Relaxed structures from a DFT study of Zr on Cu's site at the 1/2⟨110⟩ edge dislocation in Cu (Fm-3m)

They can include metastable forms and reference structures, such as a clean host or a free molecule. Learned potentials proposed many of the starting structures, and made any amorphous part.

The defect in the dipole's cell (Cu743Zr), relaxed in PBEsol with the first 504 atoms held:
744
Lattice="39.2928 0 0 0.0652 24.6673 2.1821 0 0 8.7284" pbc="T T T"
Cu 5.089 1.185 0.643
Cu 7.713 1.241 0.63
Cu 12.999 1.242 0.629
Cu 15.63 1.194 0.639
Cu 10.354 1.254 0.627
Cu 18.799 7.198 0.646
Cu 26.096 0.787 0.714
Cu 28.706 0.751 0.716
Cu 23.487 0.863 0.704
Cu 20.872 0.974 0.684
Cu 2.47 1.083 0.664
Cu 18.251 1.096 0.66
Cu 4.413 7.314 0.707
Cu 16.393 7.328 0.745
Cu 6.801 7.376 0.841
Cu 14.007 7.36 0.882
Cu 9.194 7.347 0.952
Cu 11.606 7.337 0.968
Cu 11.69 3.262 1.247
Cu 1.09 3.043 1.344
Cu 19.637 3.057 1.338
Cu 3.714 3.163 1.313
Cu 6.355 3.248 1.277
Cu 14.358 3.248 1.267
Cu 17.007 3.177 1.303
Cu 9.016 3.266 1.251
Cu 25.071 9.005 1.345
Cu 27.552 8.967 1.328
Cu 27.433 2.8 1.384
Cu 30.016 2.782 1.385
Cu 32.599 2.797 1.386
Cu 35.184 2.846 1.381
Cu 22.25 2.94 1.364
Cu 24.846 2.852 1.379
Cu 37.776 2.931 1.367
Cu 22.6 9.085 1.366
Cu 20.147 9.207 1.397
Cu 3.089 9.328 1.43
Cu 17.708 9.346 1.448
Cu 22.742 15.31 1.433
Cu 5.526 9.432 1.498
Cu 15.269 9.433 1.52
Cu 20.303 15.45 1.482
Cu 15.375 15.643 1.532
Cu 17.848 15.568 1.511
Cu 7.921 15.679 1.546
Cu 12.893 15.679 1.548
Cu 10.399 9.442 1.607
Cu 12.832 9.444 1.587
Cu 7.966 9.455 1.571
Cu 10.407 15.689 1.554
Cu 10.356 5.27 1.825
Cu 13.034 5.269 1.841
Cu 4.961 5.233 1.935
Cu 15.742 5.24 1.909
Cu 7.671 5.276 1.856
Cu 21.044 5.02 2.031
Cu 38.989 5.01 2.039
Cu 2.3 5.124 2.001
Cu 18.425 5.138 1.986
Cu 28.745 4.833 2.072
Cu 31.298 4.831 2.073
Cu 23.625 4.925 2.056
Cu 26.189 4.862 2.068
Cu 33.853 4.858 2.071
Cu 36.414 4.918 2.061
Cu 23.883 11.112 2.106
Cu 26.346 11.054 2.075
Cu 21.429 11.22 2.137
Cu 24.061 17.325 2.143
Cu 18.982 11.357 2.171
Cu 4.266 11.46 2.203
Cu 6.72 11.522 2.248
Cu 16.533 11.468 2.212
Cu 21.652 17.459 2.234
Cu 24.803 23.457 2.235
Cu 22.181 23.559 2.213
Cu 19.561 23.681 2.189
Cu 3.9 23.779 2.171
Cu 16.947 23.789 2.17
Cu 6.506 23.856 2.16
Cu 9.114 23.892 2.158
Cu 11.727 23.894 2.159
Cu 14.338 23.862 2.16
Cu 9.175 11.532 2.286
Cu 11.625 11.528 2.291
Cu 14.078 11.518 2.26
Cu 19.193 17.585 2.266
Cu 6.636 17.729 2.274
Cu 14.188 17.732 2.275
Cu 16.699 17.677 2.273
Cu 9.154 17.755 2.276
Cu 11.671 17.755 2.277
Cu 3.779 1.138 2.835
Cu 6.399 1.22 2.817
Cu 14.316 1.224 2.814
Cu 16.941 1.15 2.831
Cu 9.031 1.251 2.81
Cu 11.678 1.251 2.809
Cu 24.998 6.94 2.784
Cu 27.512 6.899 2.781
Cu 30.03 6.886 2.78
Cu 32.547 6.896 2.782
Cu 35.064 6.934 2.784
Cu 22.495 7.017 2.787
Cu 37.572 7.008 2.784
Cu 0.765 7.115 2.794
Cu 20.02 7.13 2.805
Cu 3.209 7.248 2.841
Cu 25.143 13.148 2.826
Cu 24.791 0.82 2.893
Cu 27.4 0.765 2.898
Cu 22.18 0.915 2.877
Cu 1.16 1.023 2.858
Cu 19.562 1.036 2.854
Cu 17.591 7.269 2.869
Cu 22.69 13.235 2.871
Cu 20.244 13.369 2.907
Cu 17.794 13.494 2.938
Cu 5.608 7.36 2.953
Cu 15.2 7.36 2.996
Cu 5.47 13.57 2.965
Cu 7.936 13.607 2.993
Cu 10.403 13.612 3.007
Cu 12.869 13.604 2.997
Cu 15.334 13.572 2.97
Cu 20.692 19.578 3.042
Cu 18.099 19.684 3.009
Cu 7.864 19.8 2.985
Cu 10.417 19.815 2.985
Cu 12.971 19.803 2.987
Cu 15.529 19.76 2.993
Cu 12.81 7.347 3.118
Cu 7.995 7.365 3.088
Cu 23.334 19.458 3.099
Cu 10.399 7.336 3.155
Cu 7.683 3.263 3.444
Cu 10.353 3.264 3.428
Cu 13.026 3.259 3.437
Cu 20.946 2.996 3.534
Cu 39.077 2.984 3.539
Cu 2.4 3.104 3.512
Cu 18.324 3.12 3.504
Cu 5.032 3.214 3.477
Cu 15.685 3.222 3.467
Cu 23.833 9.04 3.537
Cu 26.311 8.982 3.518
Cu 28.795 8.958 3.506
Cu 26.14 2.821 3.565
Cu 28.725 2.787 3.567
Cu 31.308 2.786 3.568
Cu 33.891 2.817 3.567
Cu 23.549 2.892 3.555
Cu 36.479 2.884 3.558
Cu 21.371 9.142 3.562
Cu 1.87 9.259 3.587
Cu 18.926 9.278 3.602
Cu 4.307 9.389 3.643
Cu 23.96 15.253 3.582
Cu 21.523 15.38 3.643
Cu 14.05 9.445 3.74
Cu 16.489 9.4 3.664
Cu 6.747 9.452 3.719
Cu 19.077 15.513 3.68
Cu 16.613 15.611 3.704
Cu 6.678 15.664 3.721
Cu 9.164 15.687 3.733
Cu 11.65 15.686 3.735
Cu 14.135 15.665 3.723
Cu 22.108 21.536 3.732
Cu 19.487 21.659 3.703
Cu 6.545 21.821 3.673
Cu 14.296 21.827 3.674
Cu 16.885 21.76 3.683
Cu 9.128 21.856 3.671
Cu 11.711 21.858 3.672
Cu 9.183 9.448 3.778
Cu 11.615 9.441 3.786
Cu 24.745 21.429 3.769
Cu 9.018 5.274 4.016
Cu 11.693 5.269 4.009
Cu 17.093 5.196 4.133
Cu 6.315 5.265 4.074
Cu 14.385 5.262 4.051
Cu 24.909 4.889 4.246
Cu 35.132 4.884 4.25
Cu 22.338 4.968 4.228
Cu 37.699 4.961 4.234
Cu 0.993 5.065 4.204
Cu 19.741 5.077 4.194
Cu 3.622 5.183 4.154
Cu 27.468 4.844 4.253
Cu 30.021 4.828 4.255
Cu 32.575 4.841 4.255
Cu 25.114 11.077 4.273
Cu 22.654 11.16 4.304
Cu 20.205 11.288 4.336
Cu 5.203 23.822 4.347
Cu 15.642 23.831 4.346
Cu 7.809 23.879 4.34
Cu 10.42 23.897 4.341
Cu 13.033 23.882 4.341
Cu 17.758 11.419 4.373
Cu 5.492 11.499 4.407
Cu 15.305 11.501 4.418
Cu 22.862 17.388 4.38
Cu 20.428 17.526 4.438
Cu 26.115 23.425 4.424
Cu 23.492 23.503 4.407
Cu 20.87 23.62 4.383
Cu 18.253 23.739 4.361
Cu 7.948 11.531 4.452
Cu 10.4 11.53 4.475
Cu 12.851 11.526 4.461
Cu 17.949 17.636 4.453
Cu 7.895 17.745 4.457
Cu 12.93 17.747 4.459
Cu 15.445 17.709 4.456
Cu 10.413 17.758 4.459
Cu 20.872 0.974 5.048
Cu 2.47 1.083 5.029
Cu 18.251 1.096 5.024
Cu 5.089 1.185 5.007
Cu 7.713 1.241 4.994
Cu 12.999 1.242 4.993
Cu 15.63 1.194 5.003
Cu 10.354 1.254 4.991
Cu 26.254 6.915 4.964
Cu 28.771 6.889 4.962
Cu 31.288 6.888 4.963
Cu 33.806 6.911 4.966
Cu 23.744 6.974 4.967
Cu 36.32 6.966 4.966
Cu 21.253 7.069 4.975
Cu 38.819 7.058 4.969
Cu 1.993 7.179 4.992
Cu 18.799 7.198 5.011
Cu 23.916 13.183 5.031
Cu 26.096 0.787 5.079
Cu 28.706 0.751 5.08
Cu 23.487 0.863 5.068
Cu 4.413 7.314 5.071
Cu 16.393 7.328 5.109
Cu 21.467 13.3 5.072
Cu 19.02 13.436 5.105
Cu 16.565 13.54 5.136
Cu 6.801 7.376 5.206
Cu 14.007 7.36 5.246
Cu 6.703 13.594 5.162
Cu 9.17 13.612 5.185
Cu 11.636 13.61 5.187
Cu 14.101 13.593 5.167
Cu 22.005 19.517 5.248
Cu 19.391 19.634 5.205
Cu 16.812 19.727 5.182
Cu 6.586 19.781 5.169
Cu 9.141 19.811 5.166
Cu 11.694 19.812 5.167
Cu 14.249 19.785 5.171
Cu 9.194 7.347 5.316
Cu 11.606 7.337 5.332
Cu 24.681 19.411 5.322
Cu 6.355 3.248 5.641
Cu 14.358 3.248 5.632
Cu 9.016 3.266 5.615
Cu 11.69 3.262 5.612
Cu 27.433 2.8 5.749
Cu 35.184 2.846 5.746
Cu 22.25 2.94 5.728
Cu 24.846 2.852 5.743
Cu 37.776 2.931 5.731
Cu 1.09 3.043 5.708
Cu 19.637 3.057 5.702
Cu 3.714 3.163 5.677
Cu 17.007 3.177 5.668
Cu 25.071 9.005 5.709
Cu 27.552 8.967 5.693
Cu 22.6 9.085 5.73
Cu 30.016 2.782 5.75
Cu 32.599 2.797 5.75
Cu 20.147 9.207 5.761
Cu 3.089 9.328 5.794
Cu 17.708 9.346 5.812
Cu 22.742 15.31 5.798
Cu 20.303 15.45 5.846
Cu 5.526 9.432 5.862
Cu 15.269 9.433 5.884
Cu 7.966 9.455 5.936
Cu 15.375 15.643 5.896
Cu 17.848 15.568 5.875
Cu 7.921 15.679 5.91
Cu 10.407 15.689 5.918
Cu 12.893 15.679 5.912
Cu 23.424 21.477 5.933
Cu 20.795 21.598 5.898
Cu 18.184 21.713 5.874
Cu 5.251 21.791 5.859
Cu 7.837 21.843 5.854
Cu 13.003 21.847 5.855
Cu 15.589 21.798 5.86
Cu 10.42 21.861 5.854
Cu 10.399 9.442 5.971
Cu 12.832 9.444 5.951
Cu 7.671 5.276 6.22
Cu 10.356 5.27 6.189
Cu 13.034 5.268 6.205
Cu 18.425 5.138 6.35
Cu 4.961 5.233 6.299
Cu 15.742 5.24 6.273
Cu 28.745 4.833 6.436
Cu 31.298 4.831 6.437
Cu 23.625 4.925 6.421
Cu 26.189 4.862 6.432
Cu 33.853 4.858 6.435
Cu 36.414 4.918 6.425
Cu 21.044 5.02 6.395
Cu 38.989 5.01 6.403
Cu 2.3 5.124 6.365
Cu 26.346 11.054 6.439
Cu 23.883 11.112 6.471
Cu 21.429 11.22 6.501
Cu 18.982 11.357 6.535
Cu 24.061 17.325 6.507
Cu 3.9 23.779 6.536
Cu 16.947 23.789 6.534
Cu 6.506 23.856 6.524
Cu 9.114 23.892 6.523
Cu 11.727 23.894 6.523
Cu 14.338 23.862 6.525
Cu 4.266 11.46 6.567
Cu 6.72 11.522 6.612
Cu 9.175 11.532 6.65
Cu 14.078 11.518 6.624
Cu 16.533 11.468 6.577
Cu 21.652 17.459 6.599
Cu 19.193 17.585 6.631
Cu 6.636 17.729 6.638
Cu 14.188 17.732 6.639
Cu 16.699 17.677 6.637
Cu 9.154 17.755 6.641
Cu 11.671 17.755 6.642
Cu 24.803 23.457 6.599
Cu 22.181 23.559 6.577
Cu 19.561 23.681 6.553
Cu 11.625 11.528 6.655
Cu 24.998 6.94 7.148
Cu 27.512 6.899 7.145
Cu 30.03 6.886 7.144
Cu 32.547 6.896 7.146
Cu 35.064 6.934 7.148
Cu 37.572 7.008 7.148
Cu 22.18 0.915 7.241
Cu 1.16 1.023 7.222
Cu 19.562 1.036 7.218
Cu 3.779 1.138 7.199
Cu 6.399 1.22 7.181
Cu 14.316 1.224 7.178
Cu 16.941 1.15 7.195
Cu 9.031 1.251 7.173
Cu 11.678 1.251 7.173
Cu 22.495 7.017 7.151
Cu 0.765 7.115 7.157
Cu 20.02 7.13 7.168
Cu 3.209 7.248 7.204
Cu 17.591 7.269 7.233
Cu 25.143 13.148 7.19
Cu 22.69 13.235 7.235
Cu 24.791 0.82 7.256
Cu 27.4 0.765 7.262
Cu 5.608 7.36 7.316
Cu 20.244 13.369 7.271
Cu 17.794 13.494 7.303
Cu 5.47 13.57 7.33
Cu 15.334 13.572 7.334
Cu 7.864 19.8 7.349
Cu 10.417 19.815 7.349
Cu 15.2 7.36 7.36
Cu 7.936 13.607 7.357
Cu 10.403 13.612 7.371
Cu 12.869 13.604 7.362
Cu 20.692 19.578 7.406
Cu 18.099 19.684 7.374
Cu 12.971 19.803 7.351
Cu 15.529 19.76 7.357
Cu 10.399 7.336 7.519
Cu 12.809 7.347 7.482
Cu 7.995 7.365 7.452
Cu 23.334 19.458 7.463
Cu 5.032 3.214 7.841
Cu 15.685 3.222 7.83
Cu 7.683 3.263 7.808
Cu 10.353 3.264 7.792
Cu 13.026 3.259 7.801
Cu 26.14 2.821 7.929
Cu 28.725 2.787 7.931
Cu 31.308 2.786 7.932
Cu 33.891 2.817 7.931
Cu 23.549 2.892 7.919
Cu 36.479 2.884 7.921
Cu 20.946 2.996 7.898
Cu 39.077 2.984 7.902
Cu 2.4 3.104 7.875
Cu 18.324 3.12 7.868
Cu 23.833 9.04 7.901
Cu 26.311 8.982 7.882
Cu 28.795 8.958 7.869
Cu 21.371 9.142 7.926
Cu 23.96 15.253 7.947
Cu 1.87 9.259 7.951
Cu 18.926 9.278 7.965
Cu 4.307 9.389 8.007
Cu 16.489 9.4 8.028
Cu 21.523 15.379 8.007
Cu 19.077 15.513 8.045
Cu 6.545 21.821 8.037
Cu 14.296 21.827 8.038
Cu 16.885 21.76 8.048
Cu 9.128 21.856 8.036
Cu 11.711 21.858 8.036
Cu 9.183 9.448 8.142
Cu 14.05 9.445 8.104
Cu 6.747 9.452 8.083
Cu 16.613 15.611 8.069
Cu 6.678 15.664 8.086
Cu 9.164 15.687 8.098
Cu 11.65 15.686 8.099
Cu 14.135 15.665 8.088
Cu 24.745 21.429 8.134
Cu 22.108 21.536 8.097
Cu 19.487 21.659 8.067
Cu 11.615 9.441 8.15
Cu 6.315 5.265 8.438
Cu 9.018 5.274 8.38
Cu 11.693 5.269 8.373
Cu 14.385 5.262 8.414
Cu 3.622 5.183 8.518
Cu 17.093 5.196 8.497
Cu 27.468 4.844 8.616
Cu 30.021 4.828 8.618
Cu 32.575 4.841 8.619
Cu 24.909 4.889 8.609
Cu 35.132 4.884 8.613
Cu 22.338 4.968 8.592
Cu 37.699 4.961 8.597
Cu 0.993 5.065 8.568
Cu 19.741 5.077 8.558
Cu 25.114 11.077 8.637
Cu 22.654 11.16 8.668
Cu 20.205 11.288 8.699
Cu 17.758 11.419 8.737
Cu 22.862 17.388 8.744
Cu 20.87 23.62 8.748
Cu 18.253 23.739 8.725
Cu 5.203 23.822 8.711
Cu 15.642 23.831 8.711
Cu 7.809 23.879 8.705
Cu 10.42 23.897 8.706
Cu 13.033 23.882 8.706
Cu 5.492 11.499 8.771
Cu 7.948 11.531 8.816
Cu 10.4 11.53 8.839
Cu 12.851 11.526 8.825
Cu 15.305 11.501 8.782
Cu 20.428 17.526 8.803
Cu 17.949 17.636 8.818
Cu 7.895 17.745 8.822
Cu 12.93 17.747 8.823
Cu 15.445 17.709 8.821
Cu 10.413 17.758 8.824
Cu 26.115 23.425 8.789
Cu 23.492 23.503 8.771
Cu 26.254 6.915 9.328
Cu 28.771 6.889 9.326
Cu 31.288 6.888 9.327
Cu 33.806 6.911 9.329
Cu 23.744 6.974 9.331
Cu 36.32 6.966 9.33
Cu 21.253 7.069 9.338
Cu 38.819 7.058 9.332
Cu 1.993 7.179 9.356
Cu 23.916 13.183 9.396
Cu 21.467 13.3 9.436
Cu 19.02 13.436 9.47
Cu 16.565 13.54 9.501
Cu 6.703 13.594 9.527
Cu 9.17 13.612 9.549
Cu 14.101 13.593 9.532
Cu 16.812 19.727 9.546
Cu 6.586 19.781 9.534
Cu 9.141 19.811 9.531
Cu 11.694 19.812 9.532
Cu 14.249 19.785 9.536
Cu 11.636 13.61 9.552
Cu 22.005 19.517 9.613
Cu 19.391 19.634 9.57
Cu 24.681 19.411 9.687
Cu 18.184 21.713 10.239
Cu 5.251 21.791 10.224
Cu 7.837 21.843 10.218
Cu 13.003 21.847 10.22
Cu 15.589 21.798 10.224
Cu 10.42 21.861 10.219
Cu 23.424 21.477 10.297
Cu 20.795 21.598 10.263
Cu 31.313 0.755 0.715
Cu 33.924 0.793 0.707
Cu 36.532 0.862 0.702
Cu 39.155 0.974 0.692
Cu 30.037 8.952 1.323
Cu 32.524 8.958 1.332
Cu 35.009 8.991 1.347
Cu 37.483 9.071 1.362
Cu 0.649 9.189 1.386
Cu 25.176 15.214 1.363
Cu 34.929 15.154 1.42
Cu 37.358 15.311 1.442
Cu 0.515 15.434 1.483
Cu 2.974 15.556 1.51
Cu 5.442 15.639 1.53
Cu 28.826 17.304 1.918
Cu 31.227 17.296 1.925
Cu 26.437 17.283 2.002
Cu 28.812 11.033 2.054
Cu 31.276 11.027 2.058
Cu 33.744 11.038 2.083
Cu 36.209 11.093 2.111
Cu 38.664 11.205 2.134
Cu 1.818 11.34 2.164
Cu 33.604 17.228 2.152
Cu 36.077 17.359 2.218
Cu 38.502 17.453 2.227
Cu 27.429 23.405 2.247
Cu 30.069 23.391 2.249
Cu 32.7 23.414 2.24
Cu 35.34 23.467 2.226
Cu 37.992 23.584 2.228
Cu 1.295 23.673 2.196
Cu 1.653 17.575 2.273
Cu 4.136 17.67 2.273
Cu 27.596 13.118 2.781
Cu 30.049 13.113 2.767
Cu 32.5 13.106 2.792
Cu 30.01 0.75 2.898
Cu 32.622 0.767 2.896
Cu 35.23 0.819 2.889
Cu 37.839 0.908 2.878
Cu 34.956 13.108 2.859
Cu 37.406 13.226 2.875
Cu 0.561 13.354 2.905
Cu 3.012 13.481 2.934
Cu 2.745 19.677 3.016
Cu 5.31 19.756 2.993
Cu 36.839 19.482 3.136
Cu 0.162 19.573 3.051
Cu 26.037 19.385 3.182
Cu 28.734 19.375 3.225
Cu 31.411 19.368 3.21
Cu 34.113 19.383 3.171
Cu 31.28 8.954 3.507
Cu 33.767 8.971 3.519
Cu 36.247 9.027 3.535
Cu 26.396 15.199 3.506
Cu 28.829 15.199 3.455
Cu 31.263 15.193 3.465
Cu 38.715 9.126 3.554
Cu 33.7 15.167 3.553
Cu 36.146 15.243 3.609
Cu 38.591 15.364 3.645
Cu 1.745 15.498 3.677
Cu 4.205 15.603 3.702
Cu 1.367 21.652 3.714
Cu 3.96 21.753 3.686
Cu 27.401 21.386 3.8
Cu 30.073 21.38 3.808
Cu 32.734 21.39 3.784
Cu 35.4 21.434 3.751
Cu 38.055 21.541 3.753
Cu 27.628 17.295 4.126
Cu 30.029 17.306 4.088
Cu 27.577 11.039 4.243
Cu 30.043 11.031 4.234
Cu 32.408 17.274 4.191
Cu 32.51 11.031 4.25
Cu 34.977 11.052 4.285
Cu 37.438 11.145 4.303
Cu 0.597 11.269 4.328
Cu 25.248 17.288 4.255
Cu 34.85 17.277 4.287
Cu 3.043 11.403 4.363
Cu 37.303 17.377 4.364
Cu 0.42 17.513 4.438
Cu 28.751 23.394 4.43
Cu 31.392 23.4 4.428
Cu 34.029 23.443 4.402
Cu 36.655 23.504 4.401
Cu 39.282 23.614 4.394
Cu 2.6 23.729 4.367
Cu 2.891 17.626 4.453
Cu 5.385 17.704 4.455
Cu 28.819 13.112 4.949
Cu 26.368 13.126 4.983
Cu 31.27 13.108 4.958
Cu 33.726 13.112 5.006
Cu 36.182 13.171 5.043
Cu 31.316 0.754 5.08
Cu 33.928 0.792 5.074
Cu 36.536 0.861 5.065
Cu 39.146 0.962 5.05
Cu 38.638 13.276 5.071
Cu 1.79 13.418 5.1
Cu 4.242 13.53 5.131
Cu 1.452 19.624 5.216
Cu 4.028 19.719 5.184
Cu 35.448 19.414 5.326
Cu 38.133 19.505 5.271
Cu 27.389 19.376 5.391
Cu 30.067 19.376 5.411
Cu 32.732 19.397 5.355
Cu 30.035 15.194 5.633
Cu 30.035 8.948 5.684
Cu 32.524 8.956 5.695
Cu 35.009 8.988 5.712
Cu 37.483 9.069 5.725
Cu 0.651 9.184 5.747
Cu 25.175 15.214 5.725
Cu 27.609 15.196 5.655
Cu 32.472 15.185 5.681
Cu 34.921 15.21 5.764
Cu 37.382 15.277 5.799
Cu 0.528 15.429 5.844
Cu 2.977 15.554 5.873
Cu 5.443 15.639 5.893
Cu 34.067 21.452 5.918
Cu 36.716 21.472 5.93
Cu 0.055 21.585 5.912
Cu 2.662 21.703 5.881
Cu 26.069 21.399 5.968
Cu 28.735 21.383 5.989
Cu 31.403 21.392 5.988
Cu 28.821 17.306 6.27
Cu 31.214 17.292 6.305
Cu 33.62 17.308 6.349
Cu 28.809 11.03 6.417
Cu 31.27 11.012 6.417
Cu 33.744 11.033 6.445
Cu 26.435 17.282 6.366
Cu 36.111 17.296 6.43
Cu 36.21 11.091 6.471
Cu 38.672 11.186 6.494
Cu 1.82 11.337 6.527
Cu 38.506 17.436 6.599
Cu 1.655 17.571 6.625
Cu 4.136 17.669 6.637
Cu 27.429 23.405 6.61
Cu 30.069 23.396 6.613
Cu 32.712 23.417 6.606
Cu 35.347 23.466 6.591
Cu 37.964 23.549 6.576
Cu 1.291 23.669 6.56
Cu 27.593 13.116 7.145
Cu 30.039 13.1 7.129
Cu 32.484 13.07 7.149
Cu 37.842 0.912 7.243
Cu 34.957 13.111 7.201
Cu 37.423 13.186 7.232
Cu 30.007 0.751 7.263
Cu 32.62 0.768 7.26
Cu 35.231 0.822 7.254
Cu 0.568 13.344 7.268
Cu 3.014 13.48 7.299
Cu 0.148 19.561 7.419
Cu 2.745 19.674 7.378
Cu 5.309 19.755 7.357
Cu 26.039 19.383 7.546
Cu 36.77 19.436 7.487
Cu 34.05 19.529 7.458
Cu 28.729 19.376 7.591
Cu 31.405 19.378 7.585
Cu 28.818 15.194 7.822
Cu 31.239 15.164 7.822
Cu 31.281 8.951 7.872
Cu 33.767 8.969 7.884
Cu 36.248 9.025 7.899
Cu 38.715 9.124 7.919
Cu 33.675 15.127 7.874
Cu 26.392 15.199 7.869
Cu 36.171 15.187 7.95
Cu 38.605 15.344 8.004
Cu 1.75 15.495 8.044
Cu 4.207 15.603 8.066
Cu 35.406 21.465 8.133
Cu 38.033 21.527 8.095
Cu 1.359 21.646 8.073
Cu 3.958 21.751 8.05
Cu 27.398 21.387 8.164
Cu 30.065 21.383 8.175
Cu 32.711 21.425 8.168
Cu 32.326 17.242 8.498
Cu 27.602 17.297 8.494
Cu 29.967 17.301 8.454
Cu 27.578 11.04 8.609
Cu 30.043 11.026 8.599
Cu 32.51 11.024 8.615
Cu 34.977 11.053 8.643
Cu 25.236 17.287 8.622
Cu 37.439 11.138 8.668
Cu 0.596 11.269 8.695
Cu 3.042 11.404 8.729
Zr 34.837 17.384 8.657
Cu 37.38 17.358 8.748
Cu 2.596 23.727 8.728
Cu 0.478 17.51 8.802
Cu 2.912 17.626 8.818
Cu 5.395 17.705 8.819
Cu 28.747 23.395 8.795
Cu 31.381 23.406 8.798
Cu 34.028 23.442 8.781
Cu 36.663 23.515 8.769
Cu 39.276 23.61 8.75
Cu 26.37 13.127 9.348
Cu 28.822 13.112 9.318
Cu 31.273 13.104 9.323
Cu 33.727 13.098 9.365
Cu 36.185 13.153 9.409
Cu 38.63 13.285 9.439
Cu 1.786 13.419 9.468
Cu 4.24 13.531 9.496
Cu 4.028 19.72 9.55
Cu 38.132 19.521 9.626
Cu 1.454 19.626 9.576
Cu 32.8 19.34 9.725
Cu 27.387 19.378 9.76
Cu 30.069 19.371 9.772
Cu 35.521 19.58 9.775
Cu 27.61 15.196 10.022
Cu 30.046 15.197 10.001
Cu 32.489 15.187 10.031
Cu 2.663 21.704 10.243
Cu 26.069 21.4 10.333
Cu 31.404 21.371 10.348
Cu 34.039 21.432 10.33
Cu 0.063 21.595 10.271
Cu 36.78 21.554 10.324
Cu 28.733 21.382 10.354
